Relaxed structures from a DFT study of Ta at the Σ5 (001) twist grain boundary in fcc Rh

They can include metastable forms and reference structures, such as a clean host or a free molecule. Learned potentials proposed many of the starting structures, and made any amorphous part.

A periodic cell (Rh149Ta), relaxed in r2SCAN with the first 20 atoms held:
150
Lattice="6.0093 6.0093 0 -6.0093 6.0093 0 -1.7949 2.9904 29.013" pbc="T T T"
Rh 1.199 3.612 0.053
Rh 1.199 9.621 0.053
Rh -1.803 6.61 1.849
Rh 4.206 6.611 1.849
Rh 0.623 1.818 2.097
Rh -0.586 4.186 2.097
Rh -4.228 5.393 2.096
Rh 1.781 5.392 2.096
Rh 0.623 7.827 2.097
Rh -3.02 9.035 2.098
Rh 2.989 9.035 2.098
Rh -0.586 10.195 2.097
Rh -1.814 4.178 28.816
Rh -4.18 5.386 28.814
Rh -3.021 7.82 28.818
Rh 2.988 7.82 28.818
Rh -5.389 9.029 28.817
Rh 0.62 9.029 28.817
Rh -1.814 10.187 28.816
Rh -4.18 11.394 28.814
Rh -1.209 2.389 3.912
Rh -2.403 4.818 3.916
Rh 3.605 4.821 3.914
Rh -0.017 6.011 3.915
Rh -3.599 7.206 3.914
Rh 2.408 7.204 3.916
Rh -1.211 8.402 3.914
Rh 1.2 9.614 3.949
Rh -0.014 12.021 3.916
Rh 1.199 3.605 3.953
Rh 0.591 1.793 5.83
Rh -0.615 4.206 5.829
Rh -4.21 5.414 5.826
Rh 1.797 5.413 5.834
Rh -1.81 6.607 5.824
Rh 4.199 6.608 5.824
Rh 0.59 7.803 5.823
Rh -3.006 9.009 5.829
Rh 3.005 9.009 5.823
Rh -0.616 10.217 5.822
Rh -1.203 2.403 7.727
Rh 1.186 3.604 7.733
Rh -2.438 4.81 7.713
Rh -0.01 6.005 7.729
Rh -3.613 7.215 7.73
Rh 2.408 7.232 7.713
Rh -1.19 8.4 7.708
Rh 1.185 9.612 7.729
Rh -2.424 10.808 7.727
Rh -0.021 11.996 7.71
Rh -0.608 4.204 9.632
Rh -4.217 5.407 9.626
Rh 1.781 5.4 9.63
Rh -1.818 6.598 9.625
Rh 4.189 6.6 9.623
Rh -5.41 7.814 9.634
Rh 0.586 7.806 9.63
Rh -3.031 9.016 9.624
Rh 2.979 9.007 9.627
Rh -0.616 10.227 9.624
Rh -1.216 2.396 11.503
Rh -2.416 4.785 11.544
Rh -3.625 7.205 11.544
Rh 2.359 7.17 11.542
Rh -1.241 8.438 11.505
Rh 1.186 9.622 11.541
Rh -2.439 10.813 11.545
Rh 0.019 12.028 11.54
Ta 1.174 3.627 11.614
Rh -0.013 5.996 11.552
Rh -0.682 4.183 13.401
Rh -1.802 6.63 13.363
Rh 4.197 6.619 13.355
Rh -5.465 7.787 13.377
Rh 0.552 7.839 13.368
Rh -2.987 8.98 13.378
Rh 2.984 8.967 13.359
Rh -0.63 10.211 13.369
Rh -4.202 5.401 13.612
Rh 1.789 5.421 13.599
Rh -1.18 2.395 15.422
Rh -1.157 8.408 15.448
Rh 0.047 4.828 15.67
Rh -2.387 5.983 15.665
Rh -4.74 7.203 15.67
Rh 1.247 7.201 15.662
Rh -3.598 9.635 15.67
Rh 2.406 9.63 15.662
Rh 0.043 10.841 15.66
Rh -2.391 11.996 15.666
Rh -1.776 4.189 17.48
Rh -4.179 5.406 17.518
Rh 1.832 5.41 17.52
Rh -0.578 6.621 17.484
Rh -2.963 7.818 17.485
Rh 3.044 7.814 17.481
Rh -5.396 9.01 17.482
Rh 0.616 9.011 17.485
Rh -1.773 10.203 17.48
Rh -0.575 12.632 17.478
Rh -1.178 2.401 19.396
Rh 0.013 4.804 19.393
Rh -2.374 6.009 19.394
Rh -4.788 7.215 19.394
Rh 1.222 7.216 19.397
Rh -1.179 8.411 19.397
Rh -3.582 9.606 19.394
Rh 2.427 9.604 19.394
Rh 0.015 10.812 19.393
Rh -2.371 12.02 19.394
Rh -1.789 4.204 21.292
Rh -4.188 5.406 21.293
Rh 1.822 5.406 21.293
Rh -0.577 6.607 21.295
Rh -2.986 7.803 21.29
Rh 3.024 7.804 21.291
Rh -5.391 9.016 21.29
Rh 0.619 9.016 21.291
Rh -1.789 10.213 21.29
Rh -0.577 12.617 21.295
Rh 0.021 4.804 23.192
Rh -2.387 6 23.192
Rh -4.793 7.213 23.192
Rh 1.216 7.214 23.192
Rh -7.202 8.409 23.188
Rh -1.193 8.409 23.188
Rh -3.591 9.61 23.189
Rh 2.419 9.611 23.19
Rh 0.02 10.812 23.192
Rh -2.388 12.009 23.192
Rh -1.782 4.203 25.088
Rh -4.197 5.411 25.088
Rh -0.59 6.606 25.086
Rh -2.991 7.8 25.087
Rh 3.018 7.8 25.087
Rh -5.405 9.006 25.088
Rh 0.604 9.007 25.089
Rh -1.782 10.212 25.089
Rh -4.197 11.421 25.088
Rh -0.59 12.615 25.085
Rh 0.004 4.815 27.001
Rh -2.383 6.008 27
Rh -4.813 7.201 27
Rh 1.197 7.201 27
Rh -7.2 8.394 27.001
Rh -1.19 8.394 27.002
Rh -3.598 9.609 26.962
Rh 2.412 9.608 26.962
Rh 0.004 10.825 27
Rh -2.383 12.017 27

A periodic cell (Rh149Ta), relaxed in r2SCAN with the first 20 atoms held:
150
Lattice="6.0093 6.0093 0 -6.0093 6.0093 0 -1.7949 2.9904 29.013" pbc="T T T"
Rh 1.199 3.612 0.053
Rh 1.199 9.621 0.053
Rh -1.803 6.61 1.849
Rh 4.206 6.611 1.849
Rh 0.623 1.818 2.097
Rh -0.586 4.186 2.097
Rh -4.228 5.393 2.096
Rh 1.781 5.392 2.096
Rh 0.623 7.827 2.097
Rh -3.02 9.035 2.098
Rh 2.989 9.035 2.098
Rh -0.586 10.195 2.097
Rh -1.814 4.178 28.816
Rh -4.18 5.386 28.814
Rh -3.021 7.82 28.818
Rh 2.988 7.82 28.818
Rh -5.389 9.029 28.817
Rh 0.62 9.029 28.817
Rh -1.814 10.187 28.816
Rh -4.18 11.394 28.814
Rh -1.21 2.393 3.911
Rh -2.405 4.823 3.914
Rh 3.605 4.823 3.914
Rh -0.017 6.014 3.913
Rh -3.599 7.208 3.914
Rh 2.41 7.208 3.914
Rh -1.21 8.402 3.912
Rh -0.017 12.023 3.913
Rh 1.199 3.608 3.952
Rh 1.199 9.617 3.952
Rh 0.591 1.799 5.824
Rh -0.617 4.212 5.823
Rh -4.213 5.42 5.828
Rh 1.796 5.42 5.828
Rh -1.811 6.613 5.824
Rh 4.197 6.614 5.824
Rh 0.59 7.808 5.823
Rh -3.006 9.015 5.823
Rh 3.003 9.016 5.823
Rh -0.617 10.222 5.823
Rh -1.209 2.409 7.719
Rh 1.183 3.611 7.725
Rh -2.423 4.808 7.721
Rh -0.013 6.014 7.723
Rh -3.612 7.222 7.723
Rh 2.396 7.223 7.721
Rh -1.209 8.418 7.72
Rh 1.183 9.621 7.725
Rh -2.424 10.818 7.721
Rh -0.013 12.024 7.722
Rh -0.617 4.221 9.623
Rh -4.224 5.417 9.621
Rh 1.784 5.417 9.621
Rh -1.822 6.612 9.617
Rh 4.188 6.61 9.617
Rh -5.42 7.817 9.622
Rh 0.592 7.818 9.623
Rh -3.032 9.025 9.621
Rh 2.98 9.023 9.621
Rh -0.616 10.231 9.62
Rh -1.227 2.411 11.496
Rh 1.182 3.627 11.536
Rh -2.439 4.824 11.528
Rh -0.009 6.018 11.532
Rh -3.632 7.209 11.533
Rh 2.381 7.203 11.533
Rh -1.228 8.425 11.493
Rh 1.184 9.635 11.533
Rh -2.435 10.83 11.531
Rh -0.011 12.027 11.53
Rh -0.662 4.211 13.342
Rh -1.808 6.642 13.346
Rh 0.559 7.844 13.347
Rh -3.012 9.003 13.347
Rh 2.995 8.998 13.349
Rh 4.205 6.636 13.353
Rh -5.447 7.848 13.358
Rh -0.641 10.217 13.351
Rh -4.246 5.414 13.565
Rh 1.784 5.409 13.589
Rh -1.202 2.389 15.401
Rh -1.18 8.418 15.415
Rh 0.061 4.772 15.64
Rh -2.415 5.964 15.634
Rh -4.774 7.196 15.644
Rh 1.289 7.177 15.612
Rh 0.055 10.833 15.65
Rh -3.594 9.612 15.66
Rh 2.405 9.625 15.653
Rh -2.376 11.961 15.653
Ta -0.567 6.622 17.399
Rh -1.781 4.193 17.471
Rh -4.163 5.425 17.509
Rh 1.821 5.391 17.51
Rh -2.962 7.797 17.467
Rh 3.026 7.779 17.469
Rh -5.425 9.011 17.474
Rh 0.62 8.987 17.463
Rh -1.753 10.164 17.471
Rh -0.58 12.616 17.476
Rh -1.185 2.392 19.392
Rh 0.005 4.8 19.382
Rh -2.372 6.002 19.393
Rh -4.788 7.212 19.393
Rh 1.214 7.198 19.386
Rh -1.175 8.392 19.387
Rh -3.583 9.594 19.387
Rh 2.423 9.592 19.387
Rh 0.018 10.801 19.387
Rh -2.374 12.001 19.389
Rh -1.789 4.196 21.286
Rh -4.207 5.387 21.305
Rh 1.816 5.399 21.285
Rh -0.58 6.599 21.288
Rh -2.985 7.793 21.285
Rh 3.038 7.804 21.3
Rh -5.383 8.988 21.303
Rh 0.615 9.005 21.285
Rh -1.801 10.222 21.3
Rh -0.58 12.607 21.291
Rh 0.02 4.796 23.186
Rh -2.389 5.993 23.186
Rh -4.795 7.208 23.193
Rh 1.214 7.206 23.186
Rh -7.206 8.401 23.19
Rh -1.195 8.402 23.182
Rh -3.593 9.604 23.189
Rh 2.417 9.603 23.191
Rh 0.021 10.807 23.192
Rh -2.389 12.001 23.192
Rh -1.784 4.199 25.088
Rh -4.197 5.41 25.087
Rh -0.592 6.601 25.085
Rh -2.991 7.796 25.086
Rh 3.016 7.792 25.086
Rh -5.409 9.003 25.087
Rh 0.604 9.001 25.088
Rh -1.782 10.206 25.087
Rh -4.199 11.415 25.087
Rh -0.592 12.61 25.089
Rh 0.003 4.812 27
Rh -2.384 6.006 26.998
Rh -4.814 7.2 27
Rh 1.197 7.197 26.999
Rh -7.202 8.39 27.001
Rh -1.19 8.392 27
Rh -3.599 9.606 26.963
Rh 2.411 9.606 26.964
Rh 0.005 10.822 27.001
Rh -2.383 12.013 27

A periodic cell (Rh149Ta), relaxed in r2SCAN with the first 20 atoms held:
150
Lattice="6.0093 6.0093 0 -6.0093 6.0093 0 -1.7949 2.9904 29.013" pbc="T T T"
Rh 1.199 3.612 0.053
Rh 1.199 9.621 0.053
Rh -1.803 6.61 1.849
Rh 4.206 6.611 1.849
Rh 0.623 1.818 2.097
Rh -0.586 4.186 2.097
Rh -4.228 5.393 2.096
Rh 1.781 5.392 2.096
Rh 0.623 7.827 2.097
Rh -3.02 9.035 2.098
Rh 2.989 9.035 2.098
Rh -0.586 10.195 2.097
Rh -1.814 4.178 28.816
Rh -4.18 5.386 28.814
Rh -3.021 7.82 28.818
Rh 2.988 7.82 28.818
Rh -5.389 9.029 28.817
Rh 0.62 9.029 28.817
Rh -1.814 10.187 28.816
Rh -4.18 11.394 28.814
Rh -1.205 2.395 3.912
Rh -2.399 4.826 3.914
Rh 3.61 4.826 3.914
Rh -0.012 6.016 3.914
Rh -3.594 7.21 3.913
Rh 2.415 7.21 3.914
Rh -1.205 8.405 3.912
Rh -0.012 12.026 3.914
Rh 1.204 3.61 3.952
Rh 1.204 9.62 3.952
Rh 0.602 1.803 5.824
Rh -0.607 4.217 5.824
Rh -4.202 5.424 5.828
Rh 1.807 5.425 5.828
Rh -1.801 6.618 5.824
Rh 4.209 6.618 5.824
Rh 0.601 7.813 5.824
Rh -2.996 9.02 5.822
Rh 3.013 9.02 5.823
Rh -0.607 10.226 5.823
Rh -1.194 2.416 7.72
Rh 1.199 3.618 7.725
Rh -2.409 4.814 7.722
Rh 0.002 6.021 7.723
Rh -3.597 7.229 7.722
Rh 2.411 7.229 7.723
Rh -1.193 8.425 7.719
Rh 1.198 9.627 7.725
Rh -2.408 10.824 7.72
Rh 0.002 12.031 7.722
Rh -0.596 4.232 9.621
Rh -4.204 5.425 9.621
Rh 1.805 5.426 9.621
Rh -1.803 6.621 9.617
Rh 4.207 6.619 9.617
Rh -5.397 7.826 9.62
Rh 0.611 7.826 9.623
Rh -3.01 9.032 9.622
Rh 3.002 9.032 9.622
Rh -0.597 10.24 9.621
Rh -1.196 2.426 11.493
Rh 1.209 3.638 11.534
Rh -2.407 4.833 11.533
Rh 0.016 6.03 11.535
Rh -3.603 7.219 11.53
Rh 2.406 7.216 11.533
Rh -1.2 8.434 11.496
Rh 1.212 9.652 11.532
Rh -2.413 10.84 11.533
Rh 0.014 12.037 11.53
Rh -0.618 4.213 13.349
Rh 4.23 6.651 13.348
Rh 0.599 7.873 13.343
Rh 3.031 9.017 13.343
Rh -1.775 6.648 13.358
Rh -5.413 7.851 13.35
Rh -2.984 9.012 13.351
Rh -0.622 10.226 13.352
Rh -4.206 5.447 13.565
Rh 1.8 5.424 13.589
Rh -1.187 2.38 15.415
Rh -1.209 8.408 15.401
Rh -2.41 5.97 15.647
Rh 1.176 7.145 15.636
Rh -4.781 7.151 15.645
Rh 2.368 9.622 15.634
Rh -2.428 11.926 15.615
Rh 0.007 4.79 15.661
Rh -3.654 9.584 15.654
Rh 0.02 10.809 15.655
Ta 3.026 7.774 17.399
Rh -1.808 4.156 17.467
Rh -4.18 5.358 17.509
Rh 1.794 5.385 17.51
Rh -0.593 6.619 17.474
Rh -2.997 7.786 17.475
Rh -5.447 8.959 17.473
Rh 0.597 8.984 17.47
Rh -1.829 10.19 17.469
Rh -0.616 12.598 17.46
Rh -1.21 2.372 19.387
Rh -0.012 4.78 19.389
Rh -2.392 5.986 19.392
Rh -4.814 7.185 19.387
Rh 1.205 7.199 19.384
Rh -1.202 8.392 19.391
Rh -3.612 9.579 19.389
Rh 2.406 9.577 19.392
Rh -0.013 10.792 19.385
Rh -2.406 12.002 19.383
Rh -1.811 4.182 21.286
Rh -4.218 5.404 21.305
Rh 1.803 5.391 21.286
Rh -0.616 6.579 21.307
Rh -3.007 7.785 21.287
Rh 3.004 7.785 21.283
Rh -5.393 9.006 21.3
Rh 0.599 8.995 21.284
Rh -1.799 10.177 21.3
Rh -0.599 12.6 21.287
Rh 0.006 4.789 23.192
Rh -2.402 5.986 23.193
Rh -4.808 7.197 23.191
Rh 1.2 7.199 23.186
Rh -7.217 8.394 23.181
Rh -1.21 8.396 23.189
Rh -3.608 9.596 23.189
Rh 2.403 9.595 23.184
Rh 0.004 10.799 23.191
Rh -2.403 11.996 23.186
Rh -1.792 4.192 25.088
Rh -4.205 5.401 25.086
Rh -0.6 6.598 25.085
Rh -3.002 7.79 25.09
Rh 3.008 7.79 25.085
Rh -5.417 8.994 25.087
Rh 0.594 8.998 25.087
Rh -1.795 10.203 25.086
Rh -4.208 11.412 25.087
Rh -0.601 12.604 25.085
Rh -0.001 4.811 27.003
Rh -2.387 6.003 27
Rh -4.817 7.195 27
Rh 1.19 7.198 26.999
Rh -7.205 8.387 27
Rh -1.196 8.391 27.001
Rh -3.604 9.603 26.962
Rh 2.408 9.604 26.96
Rh -0.001 10.82 27.003
Rh -2.39 12.011 26.997

A periodic cell (Rh149Ta), relaxed in r2SCAN with the first 20 atoms held:
150
Lattice="6.0093 6.0093 0 -6.0093 6.0093 0 -1.7949 2.9904 29.013" pbc="T T T"
Rh 1.199 3.612 0.053
Rh 1.199 9.621 0.053
Rh -1.803 6.61 1.849
Rh 4.206 6.611 1.849
Rh 0.623 1.818 2.097
Rh -0.586 4.186 2.097
Rh -4.228 5.393 2.096
Rh 1.781 5.392 2.096
Rh 0.623 7.827 2.097
Rh -3.02 9.035 2.098
Rh 2.989 9.035 2.098
Rh -0.586 10.195 2.097
Rh -1.814 4.178 28.816
Rh -4.18 5.386 28.814
Rh -3.021 7.82 28.818
Rh 2.988 7.82 28.818
Rh -5.389 9.029 28.817
Rh 0.62 9.029 28.817
Rh -1.814 10.187 28.816
Rh -4.18 11.394 28.814
Rh -1.208 2.388 3.911
Rh -2.403 4.818 3.914
Rh 3.607 4.819 3.915
Rh -0.015 6.009 3.914
Rh -3.597 7.203 3.914
Rh 2.412 7.203 3.914
Rh -1.208 8.397 3.911
Rh -0.015 12.018 3.914
Rh 1.201 3.603 3.952
Rh 1.201 9.612 3.952
Rh 0.596 1.789 5.823
Rh -0.613 4.202 5.823
Rh -4.209 5.41 5.828
Rh 1.801 5.41 5.828
Rh -1.807 6.603 5.824
Rh 4.203 6.604 5.824
Rh 0.595 7.798 5.823
Rh -3.001 9.006 5.823
Rh 3.008 9.005 5.823
Rh -0.613 10.212 5.823
Rh -1.201 2.394 7.72
Rh 1.19 3.597 7.726
Rh -2.417 4.793 7.722
Rh -0.007 5.999 7.721
Rh -3.605 7.209 7.723
Rh 2.403 7.208 7.723
Rh -1.202 8.404 7.719
Rh 1.189 9.606 7.725
Rh -2.416 10.803 7.722
Rh -0.006 12.01 7.722
Rh -0.608 4.203 9.623
Rh -4.215 5.398 9.621
Rh 1.794 5.397 9.622
Rh -1.813 6.591 9.616
Rh 4.195 6.589 9.616
Rh -5.411 7.799 9.622
Rh 0.601 7.799 9.622
Rh -3.02 9.005 9.623
Rh 2.989 9.005 9.62
Rh -0.607 10.21 9.622
Rh -1.216 2.385 11.493
Rh 1.194 3.604 11.535
Rh -2.422 4.797 11.529
Rh 0.006 5.994 11.533
Rh -3.621 7.178 11.529
Rh 2.391 7.182 11.532
Rh -1.212 8.396 11.496
Rh 1.194 9.611 11.532
Rh -2.424 10.804 11.534
Rh 0 12 11.534
Rh -0.633 4.172 13.348
Rh 4.216 6.61 13.348
Rh -5.44 7.816 13.346
Rh -3.008 8.959 13.339
Rh 3.006 8.98 13.348
Rh -1.789 6.606 13.352
Rh 0.575 7.821 13.353
Rh -0.636 10.185 13.358
Rh -4.211 5.372 13.564
Rh 1.801 5.396 13.591
Rh -1.213 2.415 15.414
Rh -1.189 8.404 15.401
Rh 0.03 4.885 15.617
Rh -4.769 7.19 15.631
Rh -3.575 9.666 15.638
Rh 2.381 9.661 15.648
Rh 0.012 10.84 15.65
Rh -2.417 6.002 15.654
Rh 1.255 7.227 15.651
Rh -2.404 12.02 15.66
Ta -5.424 9.037 17.4
Rh -1.783 4.213 17.46
Rh -4.228 5.443 17.509
Rh 1.817 5.416 17.51
Rh -0.57 6.621 17.469
Rh -2.995 7.827 17.469
Rh 3.049 7.853 17.472
Rh 0.599 9.024 17.476
Rh -1.806 10.191 17.475
Rh -0.591 12.655 17.467
Rh -1.186 2.421 19.387
Rh 0.007 4.81 19.383
Rh -2.386 6.02 19.385
Rh -4.803 7.232 19.393
Rh 1.215 7.231 19.391
Rh -1.194 8.418 19.392
Rh -3.603 9.611 19.382
Rh 2.416 9.626 19.386
Rh -0.006 10.827 19.392
Rh -2.387 12.032 19.389
Rh -1.798 4.212 21.283
Rh -4.188 5.4 21.305
Rh 1.808 5.412 21.286
Rh -0.598 6.634 21.305
Rh -2.998 7.816 21.284
Rh 2.995 7.804 21.3
Rh -5.402 9.025 21.283
Rh 0.609 9.026 21.287
Rh -1.781 10.233 21.303
Rh -0.586 12.63 21.29
Rh 0.013 4.81 23.186
Rh -2.395 6.007 23.192
Rh -4.801 7.222 23.186
Rh 1.21 7.221 23.193
Rh -7.211 8.417 23.181
Rh -1.2 8.415 23.189
Rh -3.598 9.619 23.183
Rh 2.41 9.62 23.189
Rh 0.011 10.82 23.193
Rh -2.396 12.017 23.192
Rh -1.788 4.209 25.087
Rh -4.206 5.418 25.086
Rh -0.593 6.61 25.084
Rh -2.997 7.804 25.085
Rh 3.014 7.807 25.085
Rh -5.411 9.012 25.087
Rh 0.599 9.012 25.092
Rh -1.789 10.215 25.087
Rh -4.202 11.425 25.088
Rh -0.597 12.621 25.086
Rh 0.003 4.818 26.999
Rh -2.385 6.01 27.001
Rh -4.816 7.203 26.998
Rh 1.196 7.204 27
Rh -7.203 8.398 26.999
Rh -1.192 8.394 27.001
Rh -3.6 9.609 26.961
Rh 2.408 9.613 26.962
Rh 0 10.827 27.001
Rh -2.385 12.02 27.002

A periodic cell (Rh149Ta), relaxed in r2SCAN with the first 20 atoms held:
150
Lattice="6.0093 6.0093 0 -6.0093 6.0093 0 -1.7949 2.9904 29.013" pbc="T T T"
Rh 1.199 3.612 0.053
Rh 1.199 9.621 0.053
Rh -1.803 6.61 1.849
Rh 4.206 6.611 1.849
Rh 0.623 1.818 2.097
Rh -0.586 4.186 2.097
Rh -4.228 5.393 2.096
Rh 1.781 5.392 2.096
Rh 0.623 7.827 2.097
Rh -3.02 9.035 2.098
Rh 2.989 9.035 2.098
Rh -0.586 10.195 2.097
Rh -1.814 4.178 28.816
Rh -4.18 5.386 28.814
Rh -3.021 7.82 28.818
Rh 2.988 7.82 28.818
Rh -5.389 9.029 28.817
Rh 0.62 9.029 28.817
Rh -1.814 10.187 28.816
Rh -4.18 11.394 28.814
Rh -1.204 2.397 3.915
Rh -2.402 4.826 3.915
Rh 3.606 4.829 3.915
Rh -0.014 6.016 3.915
Rh -3.596 7.209 3.916
Rh 2.413 7.211 3.916
Rh -1.207 8.404 3.913
Rh -0.015 12.025 3.91
Rh 1.201 3.612 3.953
Rh 1.198 9.618 3.954
Rh 0.597 1.803 5.823
Rh -0.612 4.218 5.83
Rh -4.208 5.423 5.827
Rh 1.802 5.424 5.835
Rh -1.806 6.619 5.831
Rh 4.204 6.62 5.826
Rh 0.596 7.812 5.831
Rh -3 9.02 5.823
Rh 3.008 9.02 5.823
Rh -0.613 10.226 5.824
Rh -1.21 2.399 7.709
Rh 1.19 3.62 7.731
Rh -2.414 4.817 7.729
Rh -0.005 6.021 7.731
Rh -3.624 7.24 7.712
Rh 2.403 7.228 7.731
Rh -1.198 8.422 7.728
Rh 1.201 9.646 7.717
Rh -2.397 10.815 7.713
Rh -0.006 12.03 7.727
Rh -0.602 4.235 9.625
Rh -4.212 5.422 9.627
Rh 1.789 5.432 9.631
Rh -1.803 6.614 9.63
Rh 4.197 6.627 9.626
Rh -5.401 7.828 9.626
Rh 0.595 7.821 9.633
Rh -3.019 9.033 9.63
Rh 2.99 9.032 9.632
Rh -0.613 10.242 9.628
Rh -1.181 2.445 11.506
Rh 1.194 3.646 11.55
Rh -2.408 4.83 11.545
Rh -3.602 7.192 11.54
Rh -1.214 8.428 11.505
Rh 1.175 9.633 11.548
Rh -2.444 10.866 11.543
Rh 0.003 12.038 11.539
Ta 0.018 6.041 11.616
Rh 2.385 7.224 11.553
Rh -0.639 4.193 13.383
Rh -1.835 6.669 13.378
Rh 4.228 6.663 13.369
Rh -5.417 7.843 13.37
Rh 0.573 7.897 13.403
Rh -3 9.024 13.355
Rh 3.022 9.014 13.361
Rh -0.651 10.241 13.363
Rh -4.216 5.404 13.614
Rh 1.814 5.426 13.599
Rh -1.196 2.357 15.448
Rh -1.2 8.389 15.425
Rh 0.032 4.796 15.674
Rh -2.398 5.94 15.674
Rh -4.772 7.164 15.656
Rh 1.235 7.162 15.667
Rh -3.618 9.6 15.667
Rh 2.386 9.597 15.665
Rh 0.026 10.809 15.666
Rh -2.401 11.971 15.666
Rh -1.788 4.16 17.485
Rh -4.197 5.378 17.519
Rh 1.817 5.376 17.522
Rh -0.592 6.595 17.482
Rh -2.982 7.784 17.481
Rh 3.026 7.787 17.485
Rh -5.408 8.98 17.483
Rh 0.596 8.982 17.483
Rh -1.791 10.173 17.482
Rh -0.592 12.602 17.485
Rh -1.191 2.378 19.398
Rh 0.001 4.781 19.395
Rh -2.387 5.987 19.393
Rh -4.801 7.191 19.397
Rh 1.21 7.193 19.396
Rh -1.191 8.386 19.397
Rh -3.593 9.579 19.396
Rh 2.415 9.582 19.396
Rh 0 10.79 19.395
Rh -2.386 11.996 19.397
Rh -1.8 4.186 21.292
Rh -4.199 5.387 21.294
Rh 1.811 5.387 21.294
Rh -0.587 6.589 21.296
Rh -2.997 7.785 21.292
Rh 3.014 7.784 21.292
Rh -5.401 8.998 21.292
Rh 0.608 8.996 21.293
Rh -1.799 10.194 21.292
Rh -0.587 12.598 21.297
Rh 0.012 4.789 23.192
Rh -2.396 5.985 23.193
Rh -4.801 7.199 23.193
Rh 1.209 7.199 23.193
Rh -7.21 8.394 23.189
Rh -1.201 8.394 23.189
Rh -3.599 9.596 23.19
Rh 2.411 9.596 23.19
Rh 0.013 10.798 23.193
Rh -2.396 11.995 23.193
Rh -1.788 4.193 25.089
Rh -4.203 5.402 25.089
Rh -0.596 6.596 25.087
Rh -2.997 7.791 25.087
Rh 3.012 7.79 25.088
Rh -5.411 8.997 25.089
Rh 0.599 8.996 25.089
Rh -1.788 10.203 25.089
Rh -4.203 11.411 25.089
Rh -0.596 12.605 25.087
Rh 0.002 4.81 27.001
Rh -2.386 6.003 26.999
Rh -4.816 7.196 27
Rh 1.193 7.197 27
Rh -7.203 8.389 27.001
Rh -1.193 8.389 27.002
Rh -3.601 9.604 26.962
Rh 2.409 9.604 26.962
Rh 0.002 10.82 27.001
Rh -2.386 12.012 27
